Relaxed crystal structures

NaPt2H6 (P4/mmm), relaxed in r2SCAN:
{"group": "P4/mmm", "cell": {"a": 3.496, "c": 6.971}, "sites": [["Na", "1a", 0, 0, 0], ["Pt", "2h", 0.5, 0.5, 0.2554], ["H", "1c", 0.5, 0.5, 0], ["H", "1d", 0.5, 0.5, 0.5], ["H", "4i", 0, 0.5, 0.2642]]}

NaZrRuH6 (F-43m), relaxed in r2SCAN:
{"group": "F-43m", "cell": {"a": 6.758}, "sites": [["Na", "4c", 0.25, 0.25, 0.25], ["Zr", "4d", 0.75, 0.75, 0.75], ["Ru", "4a", 0, 0, 0], ["H", "24f", 0.2524, 0, 0]]}

NaHfRuH6 (F-43m), relaxed in r2SCAN:
{"group": "F-43m", "cell": {"a": 6.685}, "sites": [["Na", "4c", 0.25, 0.25, 0.25], ["Hf", "4d", 0.75, 0.75, 0.75], ["Ru", "4a", 0, 0, 0], ["H", "24f", 0.2563, 0, 0]]}

NaHfRuH6 (R3), relaxed in r2SCAN:
{"group": "R3", "cell": {"a": 4.765, "c": 11.46}, "sites": [["Ru", "3a", 0, 0, 0], ["Na", "3a", 0, 0, 0.2521], ["Hf", "3a", 0, 0, 0.7513], ["H", "9b", 0.6625, 0.7956, 0.0862], ["H", "9b", 0.3417, 0.1875, 0.9149]]}

NaLuRhH6 (F-43m), relaxed in r2SCAN:
{"group": "F-43m", "cell": {"a": 6.888}, "sites": [["Na", "4c", 0.25, 0.25, 0.25], ["Lu", "4d", 0.75, 0.75, 0.75], ["Rh", "4a", 0, 0, 0], ["H", "24f", 0.2464, 0, 0]]}

NaHfFeH6 (F-43m), relaxed in r2SCAN:
{"group": "F-43m", "cell": {"a": 6.459}, "sites": [["Na", "4c", 0.25, 0.25, 0.25], ["Hf", "4d", 0.75, 0.75, 0.75], ["Fe", "4a", 0, 0, 0], ["H", "24f", 0.2479, 0, 0]]}

NaScRhH6 (F-43m), relaxed in r2SCAN:
{"group": "F-43m", "cell": {"a": 6.778}, "sites": [["Na", "4c", 0.25, 0.25, 0.25], ["Sc", "4d", 0.75, 0.75, 0.75], ["Rh", "4a", 0, 0, 0], ["H", "24f", 0.2479, 0, 0]]}

NaScIrH6 (F-43m), relaxed in PBEsol:
{"group": "F-43m", "cell": {"a": 6.777}, "sites": [["Na", "4c", 0.25, 0.25, 0.25], ["Sc", "4d", 0.75, 0.75, 0.75], ["Ir", "4a", 0, 0, 0], ["H", "24f", 0.2508, 0, 0]]}

NaThRuH6 (F-43m), relaxed in PBEsol:
{"group": "F-43m", "cell": {"a": 7.098}, "sites": [["Na", "4c", 0.25, 0.25, 0.25], ["Th", "4d", 0.75, 0.75, 0.75], ["Ru", "4a", 0, 0, 0], ["H", "24f", 0.2446, 0, 0]]}

NaHfRuH6 (I-4), relaxed in r2SCAN:
{"group": "I-4", "cell": {"a": 4.729, "c": 6.692}, "sites": [["Ru", "2a", 0, 0, 0], ["Na", "2c", 0, 0.5, 0.25], ["Hf", "2d", 0, 0.5, 0.75], ["H", "4e", 0, 0, 0.2562], ["H", "8g", 0.2692, 0.2427, 0.0048]]}

NaSrPtH6 (F-43m), relaxed in PBEsol:
{"group": "F-43m", "cell": {"a": 7.405}, "sites": [["Na", "4c", 0.25, 0.25, 0.25], ["Sr", "4d", 0.75, 0.75, 0.75], ["Pt", "4a", 0, 0, 0], ["H", "24f", 0.2294, 0, 0]]}

NaCuH3 (Pm-3m), relaxed in PBEsol:
{"group": "Pm-3m", "cell": {"a": 3.459}, "sites": [["Na", "1a", 0, 0, 0], ["Cu", "1b", 0.5, 0.5, 0.5], ["H", "3c", 0, 0.5, 0.5]]}

NaCuH3 (I4/mcm), relaxed in r2SCAN:
{"group": "I4/mcm", "cell": {"a": 4.907, "c": 6.917}, "sites": [["Na", "4a", 0, 0, 0.25], ["Cu", "4d", 0, 0.5, 0], ["H", "4b", 0, 0.5, 0.25], ["H", "8h", 0.2421, 0.7421, 0]]}
